Relaxed structures: Pm-3n Mo3Ge(110) on Fd-3m Bi2Ir2O7(110)

2 cells of Mo3Ge(110) on 1 of Bi2Ir2O7(110), with [1-10] along [1-10]; the film is strained by +4.5% and +4.5% in the plane and −2.8% along its normal. The learned potential PET-MAD placed the film on the substrate, for up to three pairs of terminations. DFT then relaxed up to 6 Å on each side of the interface, with the rest of the substrate held and the rest of the film rigid, and the same atoms of each slab alone.

The interface (16 Bi, 16 Ge, 16 Ir, 48 Mo and 56 O atoms), relaxed in r2SCAN+rVV10:
152
Lattice="7.2885 0 0 0 10.3076 0 0 0 40.32" pbc="T T F"
O 2.227 2.629 6.629
O 5.878 10.257 6.625
O 5.201 2.756 6.672
O 1.554 10.128 6.662
Bi 7.08 4.159 6.814
Bi 3.437 8.719 6.808
Ir 3.624 3.893 7.081
Ir 7.268 8.993 7.079
O 2.169 5.125 7.321
O 5.097 5.181 7.31
O 1.457 7.708 7.316
O 5.812 7.761 7.322
Bi 1.85 1.308 8.297
Bi 5.494 1.264 8.3
O 0.011 2.746 8.382
O 3.658 10.131 8.373
O 7.254 5.571 8.659
Ir 1.809 6.406 8.74
Ir 5.452 6.48 8.739
O 3.611 7.312 8.656
O 3.665 2.999 8.755
O 0.026 9.885 8.755
O 2.13 5.119 10.224
O 5.127 5.16 10.209
O 1.487 7.728 10.209
O 5.773 7.764 10.225
Bi 0 3.756 10.509
Bi 3.642 9.128 10.509
Ir 3.646 3.856 10.55
Ir 0 9.029 10.55
O 2.125 2.609 10.904
O 5.173 2.628 10.918
O 1.527 10.258 10.916
O 5.768 10.278 10.9
O 3.644 0.453 12.338
Ir 1.822 1.288 12.338
Ir 5.466 1.288 12.338
O 0 2.124 12.338
O 3.644 4.701 12.338
O 0 5.154 12.338
Bi 1.822 6.442 12.338
Bi 5.466 6.442 12.338
O 3.644 7.731 12.338
O 0 8.184 12.338
O 1.502 0 13.84
O 5.787 0 13.84
O 2.143 2.577 13.84
O 5.146 2.577 13.84
Bi 0 3.865 14.161
Ir 3.644 3.865 14.161
Ir 0 9.019 14.161
Bi 3.644 9.019 14.161
O 2.143 5.154 14.481
O 5.146 5.154 14.481
O 1.502 7.731 14.481
O 5.787 7.731 14.481
O 3.659 2.989 15.941
O 0.006 5.584 15.947
Ir 1.807 6.439 15.95
Ir 5.488 6.448 15.942
O 3.642 7.3 16.027
O 0.044 9.84 16.003
Bi 1.812 1.24 16.115
Bi 5.467 1.294 16.14
O 0.021 2.694 16.235
O 3.646 10.164 16.212
O 2.135 5.069 17.34
O 5.215 5.089 17.354
O 5.766 7.774 17.392
O 1.463 7.72 17.461
Ir 3.68 3.817 17.733
Ir 7.239 9.04 17.823
Bi 0.124 3.968 17.934
Bi 3.67 8.799 17.867
O 5.112 2.513 18.065
O 2.2 2.554 18.071
O 1.57 10.244 18.124
O 5.68 10.289 18.108
O 0.049 1.92 19.259
Bi 5.176 6.072 19.441
Bi 2.096 6.379 19.453
Ir 1.883 1.175 19.723
Ir 5.487 1.256 19.777
O 6.839 8.59 19.814
O 3.664 0.327 20.108
O 3.108 4.106 20.758
O 7.042 3.888 20.856
O 4.45 7.818 21.072
Mo 0.17 1.98 21.242
Mo 5.016 3.765 21.181
Mo 0.328 7.453 21.229
Mo 5.549 9.466 21.226
Mo 2.697 0.353 21.985
Mo 2.669 2.8 22.231
Mo 2.732 7.964 22.166
Mo 2.665 5.441 22.281
Mo 5.543 6.83 22.677
Mo 5.428 1.592 22.778
Mo 7.181 4.31 22.823
Mo 7.278 9.473 22.928
Ge 4.626 4.247 23.741
Ge 0.831 1.645 23.816
Ge 0.842 6.807 23.788
Ge 4.548 9.422 23.751
Mo 3.647 1.643 24.563
Mo 1.754 4.225 24.564
Mo 3.716 6.795 24.555
Mo 1.86 9.388 24.591
Mo 6.354 2.95 25.437
Mo 6.373 5.527 25.427
Mo 6.355 8.106 25.407
Mo 6.359 0.37 25.455
Mo 1.839 1.648 26.287
Mo 3.626 4.229 26.254
Mo 1.866 6.8 26.268
Mo 3.647 9.387 26.273
Ge 4.557 1.657 27.099
Ge 0.914 4.232 27.102
Ge 4.557 6.81 27.099
Ge 0.914 9.385 27.102
Mo 7.281 1.655 27.944
Mo 5.472 4.232 27.942
Mo 7.281 6.809 27.944
Mo 5.472 9.386 27.942
Mo 2.737 0.37 28.796
Mo 2.739 2.947 28.795
Mo 2.737 5.524 28.796
Mo 2.739 8.101 28.795
Mo 5.484 1.657 29.654
Mo 7.273 4.236 29.652
Mo 5.484 6.811 29.654
Mo 7.273 9.389 29.652
Ge 0.898 1.658 30.472
Ge 4.577 4.235 30.473
Ge 0.898 6.812 30.472
Ge 4.577 9.389 30.473
Mo 3.528 1.655 31.312
Mo 1.943 4.232 31.311
Mo 3.528 6.808 31.312
Mo 1.943 9.386 31.311
Mo 6.379 0.367 32.135
Mo 6.377 2.944 32.134
Mo 6.379 5.52 32.135
Mo 6.377 8.098 32.134
Mo 1.684 1.659 32.991
Mo 3.791 4.234 32.988
Mo 1.684 6.813 32.991
Mo 3.791 9.388 32.988
Ge 4.522 1.656 33.699
Ge 0.943 4.234 33.7
Ge 4.522 6.81 33.699
Ge 0.943 9.388 33.7

The strained slab of Pm-3n Mo3Ge(110) alone (16 Ge and 48 Mo atoms), relaxed in r2SCAN+rVV10:
64
Lattice="7.2885 0 0 0 10.3076 0 0 0 25.6" pbc="T T F"
Mo 0.404 1.398 6.628
Mo 5.09 3.881 6.614
Mo 0.464 6.487 6.614
Mo 5.124 9.114 6.623
Mo 2.792 0.356 7.485
Mo 2.755 2.941 7.485
Mo 2.767 5.52 7.479
Mo 2.761 8.099 7.483
Mo 5.612 1.738 7.946
Mo 7.204 4.322 7.932
Mo 5.626 6.925 7.935
Mo 7.223 9.491 7.943
Ge 0.914 1.712 9.08
Ge 4.631 4.297 9.07
Ge 0.91 6.866 9.076
Ge 4.632 9.442 9.081
Mo 3.742 1.682 9.793
Mo 1.79 4.26 9.789
Mo 3.754 6.841 9.783
Mo 1.794 9.418 9.785
Mo 6.405 0.387 10.68
Mo 6.425 2.965 10.677
Mo 6.404 5.54 10.676
Mo 6.429 8.118 10.677
Mo 1.91 1.669 11.526
Mo 3.633 4.25 11.52
Mo 1.909 6.827 11.521
Mo 3.632 9.401 11.523
Ge 4.594 1.678 12.337
Ge 0.951 4.253 12.34
Ge 4.594 6.832 12.337
Ge 0.951 9.407 12.34
Mo 0.03 1.676 13.181
Mo 5.509 4.254 13.179
Mo 0.03 6.83 13.181
Mo 5.509 9.408 13.179
Mo 2.774 0.392 14.034
Mo 2.776 2.969 14.033
Mo 2.774 5.545 14.034
Mo 2.776 8.122 14.033
Mo 5.521 1.679 14.891
Mo 0.021 4.257 14.89
Mo 5.521 6.832 14.891
Mo 0.021 9.411 14.89
Ge 0.935 1.68 15.71
Ge 4.614 4.257 15.711
Ge 0.935 6.834 15.71
Ge 4.614 9.411 15.711
Mo 3.565 1.676 16.549
Mo 1.98 4.253 16.548
Mo 3.565 6.83 16.549
Mo 1.98 9.407 16.548
Mo 6.416 0.388 17.373
Mo 6.414 2.966 17.372
Mo 6.416 5.542 17.373
Mo 6.414 8.119 17.372
Mo 1.721 1.68 18.229
Mo 3.828 4.256 18.226
Mo 1.721 6.834 18.229
Mo 3.828 9.41 18.226
Ge 4.559 1.678 18.936
Ge 0.98 4.256 18.937
Ge 4.559 6.831 18.936
Ge 0.98 9.41 18.937

The interface (16 Bi, 16 Ge, 16 Ir, 48 Mo and 56 O atoms), relaxed in r2SCAN+rVV10:
152
Lattice="7.2885 0 0 0 10.3076 0 0 0 40.32" pbc="T T F"
O 7.277 5.101 6.708
O 3.632 7.782 6.711
O 3.641 0.53 6.93
O 7.285 2.042 6.918
O 3.651 4.797 6.882
Bi 5.446 6.43 6.911
Bi 1.801 6.456 6.913
O 0.009 8.087 6.882
Ir 1.819 1.287 7.016
Ir 5.463 1.289 7.016
O 2.109 2.672 8.336
O 5.18 2.675 8.334
O 1.535 10.215 8.341
O 5.755 10.211 8.332
Bi 7.288 3.892 8.485
Bi 3.645 8.991 8.486
Ir 3.645 3.919 8.609
Ir 0.002 8.968 8.61
O 2.143 5.205 8.948
O 5.143 5.207 8.949
O 5.788 7.678 8.948
O 1.502 7.682 8.951
O 7.286 2.594 10.465
O 3.643 3.046 10.479
O 7.287 5.637 10.491
Ir 1.823 6.441 10.494
Ir 5.466 6.444 10.494
O 3.643 7.247 10.492
O 0.001 9.836 10.48
O 3.643 10.289 10.464
Bi 1.82 1.288 10.584
Bi 5.464 1.288 10.584
O 2.143 5.154 11.987
O 5.146 5.154 11.987
O 1.502 7.731 11.987
O 5.787 7.731 11.987
Bi 0 3.865 12.308
Ir 3.644 3.865 12.308
Ir 0 9.019 12.308
Bi 3.644 9.019 12.308
O 1.502 0 12.628
O 5.787 0 12.628
O 2.143 2.577 12.628
O 5.146 2.577 12.628
O 3.644 0.453 14.13
Ir 1.822 1.288 14.13
Ir 5.466 1.288 14.13
O 0 2.124 14.13
O 3.644 4.701 14.13
O 0 5.154 14.13
Bi 1.822 6.442 14.13
Bi 5.466 6.442 14.13
O 3.644 7.731 14.13
O 0 8.184 14.13
O 5.141 2.571 15.613
O 5.768 10.276 15.61
O 1.474 0.05 15.655
O 2.124 2.518 15.661
Ir 3.625 3.837 15.92
Ir 0.003 9.023 15.93
Bi 0.001 3.823 16.021
Bi 3.689 8.902 16.102
O 2.083 5.065 16.191
O 5.131 5.136 16.224
O 1.549 7.729 16.154
O 5.783 7.714 16.232
O 3.672 7.168 17.547
Bi 1.796 1.196 17.632
Ir 1.818 6.401 17.609
Bi 5.475 1.272 17.668
O 3.584 2.917 17.669
O 0.01 5.58 17.711
Ir 5.503 6.383 17.699
O 7.279 9.953 17.756
O 0.096 2.47 17.872
O 1.667 7.971 18.83
O 4.074 10.171 18.782
O 2.158 5.115 19.087
O 5.045 4.986 19.199
O 6.156 7.651 19.296
Ir 3.48 3.686 19.588
Ir 0.304 9.061 19.682
O 4.795 2.164 19.853
Bi 0.103 4.68 20.011
Bi 3.52 7.604 20.14
O 1.922 2.603 20.318
O 1.913 10.215 20.404
O 6.191 0.16 20.558
Mo 4.092 10.294 20.683
Mo 6.308 2.206 21.158
Mo 4.533 5.238 21.208
Mo 6.709 7.283 21.189
Mo 2.009 1.254 21.964
Mo 2.212 3.749 22
Mo 1.718 8.933 21.99
Mo 1.85 6.305 22.174
Mo 6.357 10.179 22.658
Mo 4.698 2.433 22.826
Mo 4.752 7.587 22.817
Mo 6.391 5.021 22.856
Ge 0.124 2.436 23.603
Ge 3.733 10.147 23.552
Ge 3.752 5.078 23.743
Ge 0.051 7.632 23.74
Mo 0.931 10.195 24.41
Mo 2.794 2.437 24.503
Mo 1.007 5.017 24.484
Mo 2.827 7.651 24.493
Mo 5.526 1.165 25.306
Mo 5.542 8.932 25.337
Mo 5.543 3.737 25.353
Mo 5.549 6.318 25.358
Mo 2.798 10.188 26.147
Mo 0.999 2.448 26.163
Mo 2.782 5.029 26.211
Mo 0.998 7.628 26.196
Ge 3.717 2.458 27.009
Ge 0.074 5.033 27.011
Ge 3.717 7.611 27.009
Ge 0.074 10.186 27.011
Mo 6.441 2.456 27.853
Mo 4.631 5.033 27.851
Mo 6.441 7.609 27.853
Mo 4.631 10.187 27.851
Mo 1.896 1.171 28.705
Mo 1.899 3.748 28.704
Mo 1.896 6.325 28.705
Mo 1.899 8.902 28.704
Mo 4.644 2.458 29.563
Mo 6.433 5.037 29.561
Mo 4.644 7.612 29.563
Mo 6.433 10.19 29.561
Ge 0.058 2.459 30.381
Ge 3.737 5.036 30.383
Ge 0.058 7.613 30.381
Ge 3.737 10.19 30.383
Mo 2.687 2.456 31.221
Mo 1.102 5.033 31.22
Mo 2.687 7.609 31.221
Mo 1.102 10.187 31.22
Mo 5.539 1.167 32.044
Mo 5.537 3.745 32.044
Mo 5.539 6.321 32.044
Mo 5.537 8.899 32.044
Mo 0.843 2.46 32.9
Mo 2.95 5.035 32.897
Mo 0.843 7.614 32.9
Mo 2.95 10.189 32.897
Ge 3.682 2.457 33.608
Ge 0.103 5.035 33.609
Ge 3.682 7.611 33.608
Ge 0.103 10.189 33.609

The interface (16 Bi, 16 Ge, 16 Ir, 48 Mo and 56 O atoms), relaxed in r2SCAN+rVV10:
152
Lattice="7.2885 0 0 0 10.3076 0 0 0 40.96" pbc="T T F"
O 2.227 2.629 6.803
O 5.201 2.756 6.845
O 1.554 10.128 6.836
O 5.878 10.257 6.799
Bi 7.08 4.159 6.988
Bi 3.437 8.719 6.981
Ir 3.624 3.893 7.254
Ir 7.268 8.993 7.253
O 2.169 5.125 7.494
O 5.097 5.181 7.483
O 1.457 7.708 7.489
O 5.812 7.761 7.495
Bi 1.85 1.308 8.47
Bi 5.494 1.264 8.474
O 3.658 10.131 8.546
O 0.011 2.746 8.556
O 7.254 5.571 8.832
O 3.611 7.312 8.83
O 3.665 2.999 8.928
Ir 1.809 6.406 8.914
Ir 5.452 6.48 8.912
O 0.026 9.885 8.928
O 2.13 5.119 10.397
O 5.127 5.16 10.382
O 1.487 7.728 10.382
O 5.773 7.764 10.398
Bi 0 3.756 10.683
Ir 3.646 3.856 10.724
Ir 0 9.029 10.723
Bi 3.642 9.128 10.682
O 2.125 2.609 11.078
O 5.173 2.628 11.091
O 1.527 10.258 11.089
O 5.768 10.278 11.073
O 3.644 0.453 12.512
Ir 1.822 1.288 12.512
Ir 5.466 1.288 12.512
O 0 2.124 12.512
O 3.644 4.701 12.512
O 0 5.154 12.512
Bi 1.822 6.442 12.512
Bi 5.466 6.442 12.512
O 3.644 7.731 12.512
O 0 8.184 12.512
O 1.502 0 14.014
O 5.787 0 14.014
O 2.143 2.577 14.014
O 5.146 2.577 14.014
Bi 0 3.865 14.334
Ir 3.644 3.865 14.334
Ir 0 9.019 14.334
Bi 3.644 9.019 14.334
O 2.143 5.154 14.654
O 5.146 5.154 14.654
O 1.502 7.731 14.654
O 5.787 7.731 14.654
O 3.664 3.014 16.143
Ir 1.843 6.448 16.122
Ir 5.48 6.44 16.14
Bi 5.49 1.268 16.202
O 0.015 5.58 16.171
O 3.667 7.307 16.163
O 7.231 9.866 16.154
Bi 1.835 1.289 16.286
O 0.006 2.688 16.363
O 3.683 10.209 16.353
O 5.137 5.09 17.573
O 2.184 5.185 17.63
O 1.554 7.73 17.644
O 5.84 7.754 17.64
Ir 3.627 3.83 17.931
Bi 7.084 3.974 18.042
Bi 3.92 8.872 18.027
Ir 0.067 9.089 17.97
O 1.478 0.091 18.223
O 2.091 2.587 18.235
O 5.186 2.587 18.245
O 5.838 0.03 18.361
Bi 1.617 6.386 19.432
O 3.591 0.562 19.635
O 0.476 8.502 19.844
Ir 1.758 1.367 19.851
O 3.37 4.42 19.931
O 3.676 7.123 19.926
Ir 5.373 1.433 19.98
O 7.243 2.281 19.981
Bi 5.915 6.152 20.201
Ge 4.107 3.19 21.107
Ge 4.135 8.44 21.252
O 0.344 4.76 21.548
Mo 3.436 0.545 21.621
Mo 1.03 2.907 21.676
Mo 3.513 5.774 21.716
Mo 0.753 8.786 21.682
Mo 5.851 1.972 22.698
Mo 5.876 4.541 22.683
Mo 5.899 9.755 22.673
Mo 5.813 7.213 22.765
Mo 1.401 5.756 23.141
Mo 1.254 0.653 23.244
Mo 3.015 3.163 23.393
Mo 2.888 8.396 23.387
Ge 3.919 0.646 24.258
Ge 0.416 3.224 24.299
Ge 3.961 5.808 24.286
Ge 0.4 8.367 24.299
Mo 6.777 5.812 25.047
Mo 6.756 0.681 25.079
Mo 4.887 3.233 25.084
Mo 4.841 8.422 25.096
Mo 2.192 4.537 25.935
Mo 2.164 7.103 25.934
Mo 2.18 1.94 25.951
Mo 2.172 9.693 25.963
Mo 4.925 0.662 26.773
Mo 6.73 3.244 26.769
Mo 4.925 5.816 26.773
Mo 6.73 8.398 26.769
Ge 0.363 0.665 27.613
Ge 4.008 3.24 27.616
Ge 0.363 5.819 27.613
Ge 4.008 8.394 27.616
Mo 3.087 0.663 28.457
Mo 1.277 3.241 28.455
Mo 3.087 5.817 28.457
Mo 1.277 8.395 28.455
Mo 5.82 1.96 29.299
Mo 5.815 4.51 29.304
Mo 5.82 7.114 29.299
Mo 5.815 9.664 29.304
Mo 1.274 0.667 30.155
Mo 3.12 3.247 30.199
Mo 1.274 5.82 30.155
Mo 3.12 8.401 30.199
Ge 3.987 0.717 30.929
Ge 0.325 3.261 30.923
Ge 3.987 5.87 30.929
Ge 0.325 8.415 30.923
Mo 6.591 0.689 31.831
Mo 6.591 5.843 31.831
Mo 4.993 3.311 32.011
Mo 4.993 8.465 32.011
Mo 2.138 1.937 32.535
Mo 2.167 4.522 32.548
Mo 2.138 7.091 32.535
Mo 2.167 9.676 32.548
Mo 4.757 0.257 33.343
Mo 4.757 5.41 33.343
Mo 7.104 3.184 33.447
Mo 7.104 8.338 33.447
Ge 0.381 0.596 34.198
Ge 0.381 5.75 34.198

The strained slab of Pm-3n Mo3Ge(110) alone (16 Ge and 48 Mo atoms), relaxed in r2SCAN+rVV10:
64
Lattice="7.2885 0 0 0 10.3076 0 0 0 26.88" pbc="T T F"
Ge 3.939 3.302 6.867
Ge 3.932 8.448 6.868
Mo 3.451 0.736 7.608
Mo 3.441 5.888 7.613
Mo 1.234 3.122 7.66
Mo 1.22 8.236 7.66
Mo 5.803 2.077 8.508
Mo 5.786 4.54 8.506
Mo 5.798 7.223 8.509
Mo 5.784 9.688 8.502
Mo 1.391 0.759 9.023
Mo 1.38 5.907 9.018
Mo 2.99 3.305 9.278
Mo 2.982 8.462 9.275
Ge 4.004 0.737 10.136
Ge 0.393 3.33 10.104
Ge 3.994 5.891 10.141
Ge 0.39 8.483 10.105
Mo 6.81 0.733 10.864
Mo 4.94 3.316 10.939
Mo 6.808 5.885 10.867
Mo 4.936 8.467 10.936
Mo 2.22 2.01 11.783
Mo 2.214 4.596 11.782
Mo 2.216 7.165 11.785
Mo 2.214 9.75 11.778
Mo 4.977 0.721 12.607
Mo 6.783 3.303 12.604
Mo 4.977 5.875 12.607
Mo 6.783 8.457 12.604
Ge 0.415 0.724 13.447
Ge 4.061 3.299 13.45
Ge 0.415 5.878 13.447
Ge 4.061 8.453 13.45
Mo 3.139 0.722 14.291
Mo 1.33 3.3 14.29
Mo 3.139 5.876 14.291
Mo 1.33 8.454 14.29
Mo 5.873 2.019 15.133
Mo 5.868 4.569 15.138
Mo 5.873 7.172 15.133
Mo 5.868 9.723 15.138
Mo 1.326 0.726 15.989
Mo 3.173 3.306 16.033
Mo 1.326 5.879 15.989
Mo 3.173 8.46 16.033
Ge 4.04 0.775 16.764
Ge 0.377 3.32 16.758
Ge 4.04 5.929 16.764
Ge 0.377 8.473 16.758
Mo 6.644 0.748 17.666
Mo 6.644 5.902 17.666
Mo 5.046 3.37 17.846
Mo 5.046 8.524 17.846
Mo 2.191 1.996 18.369
Mo 2.22 4.581 18.383
Mo 2.191 7.15 18.369
Mo 2.22 9.735 18.383
Mo 4.809 0.316 19.177
Mo 4.809 5.469 19.177
Mo 7.157 3.243 19.282
Mo 7.157 8.397 19.282
Ge 0.433 0.655 20.032
Ge 0.433 5.809 20.032
